Relaxed structures from a DFT study of the coincidence interface of Rh(111) with two sheets of graphene

They can include metastable forms and reference structures, such as a clean host or a free molecule. Learned potentials proposed many of the starting structures, and made any amorphous part.

A periodic cell (C64Rh90), relaxed in r2SCAN+rVV10 with the first 45 atoms held:
154
Lattice="9.3746 2.3196 0 -6.6962 6.9589 0 0 0 22.1977" pbc="T T T"
Rh 0.968 2.531 1.034
Rh 9.034 2.502 1.034
Rh -0.329 4.842 1.028
Rh -4.348 7.182 1.034
Rh -1.699 7.15 1.028
Rh 0.985 7.182 1.028
Rh -1.703 2.513 1.105
Rh 3.668 2.546 1.105
Rh 6.334 2.536 1.102
Rh -3.027 4.827 1.102
Rh 5.01 4.845 1.13
Rh 2.348 4.853 1.102
Rh 3.69 7.157 1.105
C -3.356 3.497 20.258
C 5.347 3.485 20.258
C 4 3.873 20.259
C 6.356 4.457 20.259
C 3.663 5.233 20.258
C 4.673 6.205 20.259
C 5.68 2.144 20.513
C 3.005 2.914 20.516
C 7.684 4.075 20.516
C -2.361 4.456 20.513
C 2.336 5.615 20.513
C 4.34 7.546 20.516
C 4.676 1.186 20.698
C 3.344 1.572 20.716
C 7.012 1.767 20.708
C -0.698 2.72 20.716
C 8.012 2.727 20.697
C 1.674 3.304 20.697
C -1.03 4.066 20.698
C 1.343 4.65 20.708
C -2.7 5.798 20.708
C -4.032 6.185 20.697
C 2.008 6.963 20.698
C 3.008 7.923 20.716
C 2.346 0.584 20.973
C 0.992 0.979 21.022
C 0.657 2.349 20.973
C 9.347 2.323 20.973
C -0.012 5.023 20.957
C -0.347 6.391 20.994
C -1.7 6.785 20.957
C 0.67 7.366 20.957
Rh 0.985 4.056 3.24
Rh -3.035 6.397 3.244
Rh -0.349 6.387 3.238
Rh 2.318 6.391 3.249
Rh 1.003 8.708 3.241
Rh -0.341 1.746 3.26
Rh 2.324 1.741 3.258
Rh 5.01 1.734 3.252
Rh -1.68 4.076 3.252
Rh 3.659 4.059 3.257
Rh 6.359 4.063 3.258
Rh -5.708 6.395 3.26
Rh 5.006 6.4 3.254
Rh 0.99 0.971 5.427
Rh 3.675 0.971 5.433
Rh -3.033 3.293 5.431
Rh -0.354 3.296 5.424
Rh 2.332 3.293 5.427
Rh 5.011 3.293 5.43
Rh 7.681 3.289 5.431
Rh -4.367 5.609 5.435
Rh -1.691 5.611 5.429
Rh 0.988 5.609 5.42
Rh 3.67 5.608 5.429
Rh -0.35 7.927 5.426
Rh 2.324 7.925 5.427
Rh -1.685 2.509 7.633
Rh 0.986 2.512 7.627
Rh 3.66 2.517 7.634
Rh 6.35 2.511 7.636
Rh 9.032 2.513 7.632
Rh -3.04 4.836 7.646
Rh -0.354 4.827 7.624
Rh 2.323 4.833 7.633
Rh 5.003 4.835 7.633
Rh -4.37 7.166 7.644
Rh -1.688 7.15 7.643
Rh 0.996 7.15 7.627
Rh 3.67 7.16 7.634
Rh -0.357 1.738 9.834
Rh 2.328 1.738 9.84
Rh 5.008 1.742 9.835
Rh -1.691 4.058 9.833
Rh 0.99 4.062 9.83
Rh 3.663 4.057 9.84
Rh 6.337 4.057 9.838
Rh -5.708 6.372 9.844
Rh -3.025 6.377 9.846
Rh -0.35 6.381 9.825
Rh 2.331 6.373 9.84
Rh 5.006 6.373 9.849
Rh 0.986 8.695 9.837
Rh 0.99 0.967 12.01
Rh 3.642 0.965 12.02
Rh -3.046 3.282 12.014
Rh -0.336 3.282 12
Rh 2.315 3.307 12.039
Rh 4.973 3.285 12.027
Rh 7.693 3.283 12.004
Rh -4.378 5.609 12.033
Rh -1.697 5.591 12.004
Rh 1.024 5.582 12.023
Rh -0.346 7.912 11.998
Rh 2.353 7.911 12.024
Rh 3.644 5.587 12.066
Rh 6.359 2.475 14.13
Rh -0.357 4.845 14.112
Rh 0.981 7.125 14.113
Rh -1.67 7.161 14.126
Rh -1.703 2.509 14.153
Rh 0.939 2.519 14.186
Rh 3.642 2.539 14.183
Rh 9.007 2.482 14.217
Rh -3.004 4.831 14.204
Rh 5.012 4.777 14.224
Rh 3.683 7.095 14.252
Rh -4.363 7.167 14.275
C -4.829 5.201 16.325
C -5.165 6.573 16.337
C 2.216 1.936 16.481
C 0.856 2.336 16.49
C -3.447 4.834 16.483
C 5.234 4.801 16.532
C 3.872 5.199 16.517
C 3.51 6.564 16.462
C -6.539 6.946 16.522
C -4.123 7.527 16.476
C -0.154 1.348 16.637
C 3.231 2.89 16.607
C -3.134 3.47 16.621
C 2.875 4.252 16.687
C -1.806 3.09 16.811
C 0.537 3.679 16.826
C -1.476 1.727 16.857
C 4.559 2.497 16.903
C 5.559 3.464 16.889
C 1.548 4.635 16.9
C -2.479 5.791 16.912
C 2.195 6.95 16.858
C -2.809 7.142 16.89
C 1.865 8.304 16.917
C 6.895 3.084 17.03
C -0.799 4.059 16.955
C -1.149 5.403 17.145
C 1.212 5.984 17.092
C -1.819 8.109 17.124
C 0.542 8.692 17.18
C -0.133 6.367 17.281
C -0.473 7.726 17.3

A periodic cell (C64Rh90), relaxed in r2SCAN+rVV10 with the first 45 atoms held:
154
Lattice="9.3746 2.3196 0 -6.6962 6.9589 0 0 0 22.1977" pbc="T T T"
Rh 0.968 2.531 1.034
Rh 9.034 2.502 1.034
Rh -0.329 4.842 1.028
Rh -4.348 7.182 1.034
Rh -1.699 7.15 1.028
Rh 0.985 7.182 1.028
Rh -1.703 2.513 1.105
Rh 3.668 2.546 1.105
Rh 6.334 2.536 1.102
Rh -3.027 4.827 1.102
Rh 5.01 4.845 1.13
Rh 2.348 4.853 1.102
Rh 3.69 7.157 1.105
C -3.356 3.497 20.258
C 5.347 3.485 20.258
C 4 3.873 20.259
C 6.356 4.457 20.259
C 3.663 5.233 20.258
C 4.673 6.205 20.259
C 5.68 2.144 20.513
C 3.005 2.914 20.516
C 7.684 4.075 20.516
C -2.361 4.456 20.513
C 2.336 5.615 20.513
C 4.34 7.546 20.516
C 4.676 1.186 20.698
C 3.344 1.572 20.716
C 7.012 1.767 20.708
C -0.698 2.72 20.716
C 8.012 2.727 20.697
C 1.674 3.304 20.697
C -1.03 4.066 20.698
C 1.343 4.65 20.708
C -2.7 5.798 20.708
C -4.032 6.185 20.697
C 2.008 6.963 20.698
C 3.008 7.923 20.716
C 2.346 0.584 20.973
C 0.992 0.979 21.022
C 0.657 2.349 20.973
C 9.347 2.323 20.973
C -0.012 5.023 20.957
C -0.347 6.391 20.994
C -1.7 6.785 20.957
C 0.67 7.366 20.957
Rh 5.01 1.74 3.25
Rh 0.986 4.061 3.238
Rh -3.034 6.401 3.238
Rh -0.349 6.39 3.241
Rh 1.004 8.713 3.24
Rh 2.325 1.746 3.26
Rh -0.341 1.752 3.261
Rh -1.677 4.08 3.254
Rh 3.66 4.064 3.257
Rh 6.361 4.069 3.254
Rh -5.708 6.399 3.261
Rh 2.318 6.397 3.251
Rh 5.007 6.405 3.259
Rh 0.989 0.98 5.426
Rh 3.676 0.98 5.424
Rh -3.031 3.3 5.434
Rh -0.352 3.306 5.433
Rh 2.33 3.302 5.431
Rh 5.011 3.302 5.43
Rh 7.682 3.301 5.433
Rh -4.364 5.618 5.431
Rh -1.687 5.619 5.428
Rh 0.99 5.618 5.425
Rh 3.669 5.615 5.43
Rh -0.347 7.939 5.421
Rh 2.325 7.933 5.429
Rh -1.693 2.517 7.65
Rh 0.983 2.518 7.633
Rh 3.661 2.525 7.639
Rh 6.35 2.524 7.634
Rh 9.032 2.525 7.634
Rh -0.346 4.838 7.641
Rh 2.326 4.843 7.634
Rh 5.009 4.846 7.631
Rh -3.025 4.857 7.641
Rh -4.37 7.17 7.627
Rh -1.693 7.169 7.624
Rh 0.993 7.169 7.631
Rh 3.675 7.171 7.636
Rh -0.354 1.754 9.844
Rh 2.333 1.761 9.833
Rh 5.004 1.753 9.832
Rh -1.687 4.072 9.847
Rh 0.989 4.076 9.836
Rh 3.67 4.069 9.836
Rh 6.344 4.073 9.846
Rh -5.707 6.394 9.84
Rh -3.025 6.391 9.836
Rh -0.348 6.394 9.827
Rh 2.329 6.389 9.832
Rh 5.005 6.389 9.838
Rh 0.981 8.711 9.837
Rh 0.998 0.994 12.008
Rh 3.647 1.014 12.039
Rh -3.028 3.292 12.025
Rh -0.348 3.278 12.03
Rh 2.358 3.278 12.046
Rh 4.99 3.283 12.047
Rh 7.689 3.301 12.038
Rh -4.371 5.633 12.011
Rh -1.706 5.614 12.004
Rh 0.996 5.616 11.995
Rh 3.68 5.62 12.012
Rh -0.368 7.959 12.01
Rh 2.339 7.96 12.013
Rh -0.353 4.88 14.122
Rh 2.311 4.85 14.12
Rh 0.984 7.136 14.122
Rh -1.692 7.172 14.112
Rh 6.321 2.482 14.224
Rh 0.989 2.559 14.21
Rh 4.979 4.815 14.166
Rh -3.034 4.865 14.213
Rh 3.678 7.143 14.223
Rh -4.352 7.197 14.181
Rh -1.714 2.531 14.285
Rh 9.03 2.508 14.252
C -0.352 1.219 16.349
C 7.67 3.924 16.36
C 4.973 4.689 16.424
C 6.005 5.666 16.436
C -5.378 6.433 16.388
C -4.343 7.406 16.431
C 4.307 7.386 16.431
C 0.659 2.23 16.47
C 6.66 2.91 16.492
C -2.009 2.977 16.502
C -3.678 4.709 16.469
C 2.63 9.121 16.454
C 2.004 1.818 16.557
C 5.318 3.318 16.571
C 4.329 2.373 16.826
C 2.991 2.763 16.808
C 3.646 5.084 16.761
C 3.311 6.438 16.792
C -3.027 7.011 16.819
C 0.312 3.539 16.927
C -1.026 3.922 16.929
C 2.653 4.12 16.924
C -2.694 5.659 16.862
C 1.649 8.176 16.9
C 0.311 8.559 16.937
C -2.033 7.978 16.983
C 1.315 4.498 17.138
C -1.374 5.264 17.148
C 1.995 6.833 17.097
C -0.692 7.602 17.177
C 0.989 5.857 17.296
C -0.364 6.241 17.323

A periodic cell (C64Rh90), relaxed in r2SCAN+rVV10 with the first 45 atoms held:
154
Lattice="9.3746 2.3196 0 -6.6962 6.9589 0 0 0 22.1977" pbc="T T T"
Rh 0.968 2.531 1.034
Rh 9.034 2.502 1.034
Rh -0.329 4.842 1.028
Rh -4.348 7.182 1.034
Rh -1.699 7.15 1.028
Rh 0.985 7.182 1.028
Rh -1.703 2.513 1.105
Rh 3.668 2.546 1.105
Rh 6.334 2.536 1.102
Rh -3.027 4.827 1.102
Rh 5.01 4.845 1.13
Rh 2.348 4.853 1.102
Rh 3.69 7.157 1.105
C -3.356 3.497 20.258
C 5.347 3.485 20.258
C 4 3.873 20.259
C 6.356 4.457 20.259
C 3.663 5.233 20.258
C 4.673 6.205 20.259
C 5.68 2.144 20.513
C 3.005 2.914 20.516
C 7.684 4.075 20.516
C -2.361 4.456 20.513
C 2.336 5.615 20.513
C 4.34 7.546 20.516
C 4.676 1.186 20.698
C 3.344 1.572 20.716
C 7.012 1.767 20.708
C -0.698 2.72 20.716
C 8.012 2.727 20.697
C 1.674 3.304 20.697
C -1.03 4.066 20.698
C 1.343 4.65 20.708
C -2.7 5.798 20.708
C -4.032 6.185 20.697
C 2.008 6.963 20.698
C 3.008 7.923 20.716
C 2.346 0.584 20.973
C 0.992 0.979 21.022
C 0.657 2.349 20.973
C 9.347 2.323 20.973
C -0.012 5.023 20.957
C -0.347 6.391 20.994
C -1.7 6.785 20.957
C 0.67 7.366 20.957
Rh 5.014 1.74 3.247
Rh -1.675 4.081 3.245
Rh 0.987 4.061 3.24
Rh -3.032 6.402 3.239
Rh -0.346 6.392 3.242
Rh 2.32 6.396 3.247
Rh 1.005 8.713 3.24
Rh 2.327 1.745 3.259
Rh -0.337 1.751 3.259
Rh 3.662 4.065 3.257
Rh 6.362 4.069 3.258
Rh -5.706 6.4 3.261
Rh 5.009 6.404 3.256
Rh 0.993 0.978 5.43
Rh 3.681 0.979 5.425
Rh -3.026 3.302 5.428
Rh -0.35 3.306 5.427
Rh 2.332 3.301 5.424
Rh 5.015 3.303 5.423
Rh 7.69 3.3 5.428
Rh -4.363 5.616 5.431
Rh -1.685 5.619 5.426
Rh 0.991 5.62 5.426
Rh 3.671 5.618 5.426
Rh -0.344 7.938 5.425
Rh 2.328 7.933 5.428
Rh -1.681 2.525 7.636
Rh 0.996 2.524 7.631
Rh 3.668 2.528 7.621
Rh 6.351 2.526 7.622
Rh 9.034 2.531 7.637
Rh -0.353 4.839 7.641
Rh 2.325 4.84 7.623
Rh 5.008 4.846 7.629
Rh -3.02 4.851 7.63
Rh -4.358 7.171 7.635
Rh -1.683 7.176 7.637
Rh 1.001 7.159 7.638
Rh 3.675 7.168 7.636
Rh -0.352 1.754 9.839
Rh 2.334 1.757 9.835
Rh 5.015 1.754 9.832
Rh -1.685 4.075 9.843
Rh 0.991 4.077 9.835
Rh 3.678 4.082 9.823
Rh 6.348 4.074 9.828
Rh -5.7 6.39 9.833
Rh -3.023 6.39 9.833
Rh -0.342 6.393 9.842
Rh 2.334 6.395 9.832
Rh 5.015 6.389 9.831
Rh 0.996 8.713 9.825
Rh 1.008 1.002 12.009
Rh 3.672 0.993 12.004
Rh -3.04 3.285 12.043
Rh -0.339 3.302 12.031
Rh 2.343 3.315 12.001
Rh 4.994 3.335 12.029
Rh 7.673 3.321 12.007
Rh -4.348 5.622 12.01
Rh -1.681 5.613 12.021
Rh 0.999 5.598 12.028
Rh 3.703 5.599 12.039
Rh -0.359 7.936 12.001
Rh 2.342 7.937 11.99
Rh 6.349 2.539 14.112
Rh 9.028 2.498 14.116
Rh 0.996 7.202 14.116
Rh 3.659 7.171 14.118
Rh -1.703 2.489 14.22
Rh 1.005 2.511 14.25
Rh 3.691 2.558 14.166
Rh -3.047 4.821 14.158
Rh 2.333 4.88 14.207
Rh -4.349 7.147 14.214
Rh -1.688 7.184 14.207
Rh -0.366 4.856 14.277
C 0.999 3.531 16.344
C 2.667 1.785 16.393
C 3.702 2.758 16.402
C -0.353 3.918 16.351
C -3.051 4.684 16.413
C -2.019 5.659 16.437
C -3.718 7.379 16.443
C 1.303 2.155 16.46
C -1.362 2.903 16.47
C -2.705 3.311 16.537
C 3.354 4.131 16.523
C 2.009 4.543 16.457
C -0.658 5.289 16.5
C -2.33 7.02 16.47
C 5.022 2.364 16.776
C 5.679 4.684 16.775
C -4.376 5.077 16.758
C 4.343 5.077 16.766
C -4.71 6.43 16.807
C -1.342 7.971 16.842
C 0.322 1.211 16.902
C -1.016 1.592 16.917
C 6.017 3.33 16.923
C 1.664 5.852 16.918
C 0.325 6.233 16.927
C 4.004 6.432 16.901
C 7.355 2.954 17.139
C -6.028 6.826 17.105
C 2.667 6.811 17.125
C -0.022 7.577 17.133
C 2.34 8.169 17.29
C 0.987 8.554 17.3

A periodic cell (C64Rh92), relaxed in r2SCAN+rVV10 with the first 45 atoms held:
156
Lattice="9.3746 2.3196 0 -6.6962 6.9589 0 0 0 22.1977" pbc="T T T"
Rh 0.968 2.531 1.034
Rh 9.034 2.502 1.034
Rh -0.329 4.842 1.028
Rh -4.348 7.182 1.034
Rh -1.699 7.15 1.028
Rh 0.985 7.182 1.028
Rh -1.703 2.513 1.105
Rh 3.668 2.546 1.105
Rh 6.334 2.536 1.102
Rh -3.027 4.827 1.102
Rh 5.01 4.845 1.13
Rh 2.348 4.853 1.102
Rh 3.69 7.157 1.105
C -3.356 3.497 20.258
C 5.347 3.485 20.258
C 4 3.873 20.259
C 6.356 4.457 20.259
C 3.663 5.233 20.258
C 4.673 6.205 20.259
C 5.68 2.144 20.513
C 3.005 2.914 20.516
C 7.684 4.075 20.516
C -2.361 4.456 20.513
C 2.336 5.615 20.513
C 4.34 7.546 20.516
C 4.676 1.186 20.698
C 3.344 1.572 20.716
C 7.012 1.767 20.708
C -0.698 2.72 20.716
C 8.012 2.727 20.697
C 1.674 3.304 20.697
C -1.03 4.066 20.698
C 1.343 4.65 20.708
C -2.7 5.798 20.708
C -4.032 6.185 20.697
C 2.008 6.963 20.698
C 3.008 7.923 20.716
C 2.346 0.584 20.973
C 0.992 0.979 21.022
C 0.657 2.349 20.973
C 9.347 2.323 20.973
C -0.012 5.023 20.957
C -0.347 6.391 20.994
C -1.7 6.785 20.957
C 0.67 7.366 20.957
Rh -0.332 1.747 3.235
Rh 2.33 1.743 3.234
Rh 5.018 1.737 3.225
Rh -1.669 4.078 3.226
Rh 0.993 4.057 3.216
Rh 3.667 4.061 3.235
Rh 6.368 4.066 3.236
Rh -5.7 6.399 3.235
Rh -3.027 6.4 3.216
Rh -0.341 6.389 3.212
Rh 2.325 6.395 3.225
Rh 5.014 6.402 3.235
Rh 1.011 8.711 3.216
Rh 1.004 0.975 5.389
Rh 3.688 0.973 5.384
Rh -3.018 3.297 5.384
Rh -0.338 3.301 5.385
Rh 2.344 3.295 5.385
Rh 5.023 3.296 5.384
Rh 7.698 3.295 5.387
Rh -4.353 5.614 5.387
Rh -1.676 5.616 5.379
Rh 1.003 5.613 5.377
Rh 3.681 5.612 5.383
Rh -0.335 7.933 5.379
Rh 2.338 7.93 5.384
Rh -1.668 2.517 7.571
Rh 1.008 2.517 7.573
Rh 3.686 2.52 7.569
Rh 6.37 2.517 7.566
Rh 9.046 2.52 7.573
Rh -3.008 4.845 7.568
Rh -0.333 4.837 7.566
Rh 2.343 4.837 7.561
Rh 5.027 4.84 7.563
Rh -4.348 7.161 7.575
Rh -1.67 7.161 7.568
Rh 1.008 7.158 7.564
Rh 3.687 7.163 7.569
Rh 6.362 4.068 9.748
Rh 2.353 6.373 9.747
Rh 5.022 6.39 9.748
Rh 1.011 8.695 9.749
Rh -0.322 1.749 9.753
Rh 5.032 1.745 9.758
Rh 2.365 1.751 9.754
Rh -1.667 4.067 9.756
Rh 1.017 4.07 9.753
Rh 3.687 4.067 9.751
Rh -5.68 6.383 9.757
Rh -3.002 6.385 9.762
Rh -0.328 6.375 9.754
Rh 1.028 0.984 11.897
Rh 3.703 0.973 11.92
Rh -3.014 3.289 11.901
Rh -0.313 3.289 11.909
Rh 2.358 3.291 11.928
Rh 5.038 3.297 11.914
Rh 7.714 3.289 11.888
Rh -4.341 5.61 11.917
Rh -1.661 5.607 11.923
Rh 1.019 5.61 11.926
Rh 3.697 5.603 11.921
Rh -0.317 7.923 11.915
Rh 2.347 7.915 11.894
Rh 6.338 2.479 14.031
Rh 9.172 2.452 13.985
Rh -1.663 2.603 14.004
Rh 1.023 2.515 14.069
Rh 3.708 2.516 14.078
Rh -3.004 4.84 14.069
Rh -0.314 4.836 14.078
Rh 2.358 4.834 14.089
Rh 5.031 4.837 14.073
Rh 1.027 7.149 14.068
Rh 3.699 7.145 14.069
Rh -4.316 7.16 14.066
Rh -1.652 7.15 14.07
Rh 7.856 3.293 15.846
C 2.469 4.898 17.229
C 4.817 5.479 17.191
C 3.474 5.869 17.209
C 4.144 3.154 17.277
C 2.803 3.541 17.257
C -3.551 4.129 17.268
C 5.141 4.127 17.272
C 1.133 5.286 17.348
C -3.888 5.48 17.347
C 4.479 1.804 17.407
C 1.805 2.579 17.415
C -2.217 3.752 17.372
C 0.131 4.32 17.41
C -1.21 4.708 17.409
C -5.224 5.863 17.435
C -1.545 6.059 17.425
C -2.884 6.444 17.42
C 3.143 7.215 17.376
C -3.219 7.797 17.434
C 2.14 1.225 17.484
C -1.885 2.4 17.515
C 0.474 2.974 17.487
C 6.471 3.745 17.499
C 0.799 6.635 17.454
C -0.543 7.022 17.493
C 1.808 7.589 17.52
C -0.888 8.368 17.507
C -0.531 2.011 17.628
C 6.812 2.377 17.602
C -5.547 7.211 17.572
C -0.192 0.642 17.674
C 1.47 8.94 17.673

A slab (C64Rh91), relaxed in r2SCAN+rVV10 with the first 45 atoms held:
155
Lattice="9.3746 2.3196 0 -6.6962 6.9589 0 0 0 32.2841" pbc="T T F"
C -3.356 3.497 9.701
C 5.347 3.485 9.701
C 4 3.873 9.702
C 6.356 4.457 9.702
C 3.663 5.233 9.701
C 4.673 6.205 9.702
C 5.68 2.144 9.955
C 3.005 2.914 9.958
C 7.684 4.075 9.958
C -2.361 4.456 9.955
C 2.336 5.615 9.955
C 4.34 7.546 9.958
C 4.676 1.186 10.14
C 8.012 2.727 10.139
C 1.674 3.304 10.139
C -1.03 4.066 10.14
C -4.032 6.185 10.139
C 2.008 6.963 10.14
C 3.344 1.572 10.159
C 7.012 1.767 10.15
C -0.698 2.72 10.159
C 1.343 4.65 10.15
C -2.7 5.798 10.15
C 3.008 7.923 10.159
C 2.346 0.584 10.416
C 0.657 2.349 10.416
C 9.347 2.323 10.416
C -0.012 5.023 10.4
C -0.347 6.391 10.436
C -1.7 6.785 10.4
C 0.67 7.366 10.4
C 0.992 0.979 10.465
Rh -1.703 2.513 12.745
Rh 0.968 2.531 12.674
Rh 3.668 2.546 12.745
Rh 6.334 2.536 12.743
Rh 9.034 2.502 12.674
Rh -3.027 4.827 12.743
Rh -0.329 4.842 12.668
Rh 2.348 4.853 12.743
Rh -4.348 7.182 12.674
Rh -1.699 7.15 12.668
Rh 0.985 7.182 12.668
Rh 3.69 7.157 12.745
Rh 5.01 4.845 12.77
C 5.444 4.703 6.531
C 4.104 5.09 6.537
C 4.774 2.383 6.612
C 3.435 2.77 6.616
C 5.779 3.349 6.576
C -2.925 3.35 6.576
C 3.1 4.123 6.588
C -3.261 4.704 6.611
C -4.6 5.09 6.614
C 3.77 6.444 6.586
C 0.087 1.224 6.728
C -1.253 1.611 6.677
C 2.431 1.804 6.689
C 1.092 2.191 6.719
C -1.588 2.964 6.651
C 7.117 2.964 6.65
C 0.757 3.544 6.712
C -0.583 3.93 6.708
C 1.763 4.51 6.667
C -0.918 5.283 6.721
C -2.257 5.669 6.687
C 1.428 5.863 6.695
C 0.088 6.249 6.739
C -4.935 6.442 6.688
C -6.274 6.829 6.718
C 2.432 6.829 6.666
C -2.591 7.023 6.698
C -3.93 7.409 6.698
C -0.248 7.603 6.72
C -1.587 7.99 6.687
C 2.096 8.182 6.71
C 0.757 8.57 6.707
Rh -0.339 1.75 14.89
Rh 2.324 1.745 14.89
Rh 5.011 1.739 14.879
Rh -1.676 4.08 14.879
Rh 0.986 4.06 14.87
Rh 3.66 4.063 14.889
Rh 6.361 4.067 14.889
Rh -5.707 6.4 14.89
Rh -3.034 6.402 14.87
Rh -0.347 6.391 14.869
Rh 2.319 6.396 14.879
Rh 5.007 6.404 14.889
Rh 1.005 8.712 14.87
Rh 3.676 0.978 17.05
Rh -1.687 5.619 17.044
Rh 0.992 5.618 17.044
Rh -0.347 7.938 17.044
Rh 2.327 7.933 17.05
Rh 0.992 0.979 17.054
Rh -3.028 3.3 17.05
Rh -0.349 3.304 17.05
Rh 2.332 3.299 17.053
Rh 5.012 3.3 17.05
Rh 7.687 3.299 17.053
Rh -4.365 5.617 17.053
Rh 3.67 5.615 17.05
Rh -1.685 2.523 19.249
Rh 3.667 2.525 19.25
Rh 6.352 2.522 19.245
Rh -3.024 4.85 19.245
Rh -0.349 4.844 19.244
Rh 2.326 4.844 19.245
Rh 5.01 4.845 19.242
Rh -1.687 7.166 19.244
Rh 0.993 7.164 19.244
Rh 3.671 7.168 19.25
Rh 0.99 2.523 19.252
Rh 9.03 2.525 19.252
Rh -4.366 7.167 19.252
Rh -0.349 1.752 21.449
Rh 2.332 1.753 21.449
Rh 5.01 1.752 21.445
Rh -1.687 4.072 21.445
Rh 0.992 4.073 21.445
Rh 3.671 4.073 21.444
Rh 6.348 4.072 21.444
Rh -5.704 6.39 21.449
Rh -3.025 6.391 21.445
Rh -0.347 6.392 21.444
Rh 2.331 6.391 21.445
Rh 5.01 6.39 21.444
Rh 0.991 8.71 21.445
Rh 0.992 0.979 23.616
Rh 3.671 0.979 23.616
Rh -3.025 3.299 23.615
Rh -0.347 3.3 23.616
Rh 2.331 3.299 23.617
Rh 5.009 3.298 23.615
Rh 7.687 3.298 23.617
Rh -4.364 5.618 23.617
Rh -1.686 5.619 23.618
Rh 0.991 5.619 23.618
Rh 3.67 5.618 23.615
Rh -0.348 7.937 23.618
Rh 2.33 7.937 23.616
Rh -1.687 2.525 25.764
Rh 0.992 2.525 25.764
Rh 3.67 2.526 25.765
Rh 6.348 2.526 25.765
Rh 9.027 2.526 25.764
Rh -3.026 4.844 25.765
Rh -0.347 4.844 25.765
Rh 2.332 4.845 25.765
Rh 5.01 4.845 25.764
Rh -4.365 7.164 25.764
Rh -1.687 7.165 25.765
Rh 0.993 7.165 25.765
Rh 3.671 7.165 25.764

A slab (C64Rh91), relaxed in r2SCAN+rVV10 with the first 45 atoms held:
155
Lattice="9.3746 2.3196 0 -6.6962 6.9589 0 0 0 33.0572" pbc="T T F"
C -3.356 3.497 12.642
C 5.347 3.485 12.642
C 4 3.873 12.642
C 6.356 4.457 12.642
C 3.663 5.233 12.642
C 4.673 6.205 12.642
C 5.68 2.144 12.896
C 3.005 2.914 12.899
C 7.684 4.075 12.899
C -2.361 4.456 12.896
C 2.336 5.615 12.896
C 4.34 7.546 12.899
C 4.676 1.186 13.081
C 3.344 1.572 13.1
C 7.012 1.767 13.091
C -0.698 2.72 13.1
C 8.012 2.727 13.08
C 1.674 3.304 13.08
C -1.03 4.066 13.081
C 1.343 4.65 13.091
C -2.7 5.798 13.091
C -4.032 6.185 13.08
C 2.008 6.963 13.081
C 3.008 7.923 13.1
C -0.012 5.023 13.341
C -1.7 6.785 13.341
C 0.67 7.366 13.341
C 2.346 0.584 13.357
C 0.992 0.979 13.406
C 0.657 2.349 13.357
C 9.347 2.323 13.357
C -0.347 6.391 13.377
Rh 0.968 2.531 15.615
Rh 9.034 2.502 15.615
Rh -0.329 4.842 15.609
Rh -4.348 7.182 15.615
Rh -1.699 7.15 15.609
Rh 0.985 7.182 15.609
Rh -1.703 2.513 15.686
Rh 3.668 2.546 15.686
Rh 6.334 2.536 15.684
Rh -3.027 4.827 15.684
Rh 5.01 4.845 15.711
Rh 2.348 4.853 15.684
Rh 3.69 7.157 15.686
Rh 1.205 2.852 6.604
Rh -0.131 0.58 6.663
Rh -0.119 5.115 6.706
Rh 1.132 7.342 6.673
Rh 3.855 2.756 7.102
Rh 5.265 5.103 7.123
Rh 6.67 2.75 7.201
Rh -2.872 5.181 7.212
Rh -1.452 7.474 7.18
Rh 3.71 7.512 7.152
Rh -1.341 2.876 7.303
Rh 2.488 5.105 7.339
Rh -4.256 7.462 7.271
C 4.148 2.356 9.126
C 5.213 3.297 9.12
C -3.844 4.676 9.1
C 4.836 4.667 9.088
C 5.889 5.622 9.093
C -3.195 6.995 9.196
C 4.128 7.393 9.213
C -2.12 7.926 9.158
C -2.099 2.928 9.336
C 6.581 2.895 9.313
C 3.447 5.044 9.325
C -2.8 5.621 9.264
C -4.544 7.395 9.446
C 3.135 6.407 9.507
C 7.582 3.882 9.573
C -5.544 6.412 9.619
C 2.849 2.732 9.663
C -0.825 7.558 9.669
C 1.853 1.777 9.827
C -1.166 3.905 9.811
C 2.504 4.073 9.763
C -1.507 5.244 9.773
C 0.174 8.518 9.755
C -0.5 1.185 9.926
C 1.843 6.789 9.921
C 1.504 8.142 9.944
C 2.527 9.103 9.907
C 0.519 2.152 10.013
C 1.177 4.468 10.047
C -0.517 6.216 9.964
C 0.167 3.506 10.059
C 0.83 5.828 10.055
Rh 2.325 1.746 17.831
Rh 5.012 1.74 17.82
Rh -0.338 1.75 17.831
Rh -1.677 4.08 17.821
Rh 0.987 4.06 17.811
Rh 3.661 4.064 17.83
Rh 6.361 4.068 17.83
Rh -5.707 6.401 17.831
Rh -3.033 6.402 17.811
Rh -0.347 6.391 17.809
Rh 2.319 6.396 17.821
Rh 5.007 6.405 17.829
Rh 1.005 8.713 17.811
Rh 0.992 0.979 19.996
Rh 3.676 0.978 19.991
Rh -3.028 3.3 19.993
Rh -0.349 3.305 19.992
Rh 2.333 3.3 19.996
Rh 5.012 3.3 19.993
Rh 7.687 3.3 19.995
Rh -4.365 5.617 19.995
Rh -1.686 5.619 19.986
Rh 0.991 5.619 19.986
Rh 3.671 5.616 19.993
Rh -0.347 7.938 19.986
Rh 2.327 7.934 19.992
Rh -1.684 2.523 22.2
Rh 0.991 2.523 22.203
Rh 3.667 2.525 22.2
Rh 6.352 2.522 22.195
Rh 9.03 2.526 22.203
Rh -0.348 4.844 22.194
Rh 2.326 4.844 22.195
Rh 5.01 4.845 22.193
Rh -3.024 4.85 22.195
Rh -4.367 7.168 22.203
Rh -1.687 7.167 22.194
Rh 0.994 7.165 22.194
Rh 3.671 7.169 22.2
Rh -0.348 1.753 24.375
Rh 2.332 1.753 24.375
Rh 5.01 1.753 24.369
Rh -1.687 4.073 24.369
Rh 0.991 4.075 24.369
Rh 3.671 4.074 24.368
Rh 6.348 4.072 24.368
Rh -5.704 6.391 24.375
Rh -3.023 6.391 24.369
Rh -0.347 6.392 24.368
Rh 2.331 6.391 24.369
Rh 5.011 6.391 24.368
Rh 0.99 8.71 24.369
Rh 0.992 0.98 26.52
Rh 3.671 0.978 26.518
Rh -3.026 3.3 26.516
Rh -0.346 3.3 26.518
Rh 2.331 3.3 26.518
Rh 5.011 3.298 26.516
Rh 7.688 3.299 26.518
Rh -4.364 5.619 26.518
Rh -1.687 5.619 26.519
Rh 0.992 5.618 26.519
Rh 3.669 5.618 26.516
Rh -0.347 7.939 26.519
Rh 2.33 7.939 26.518
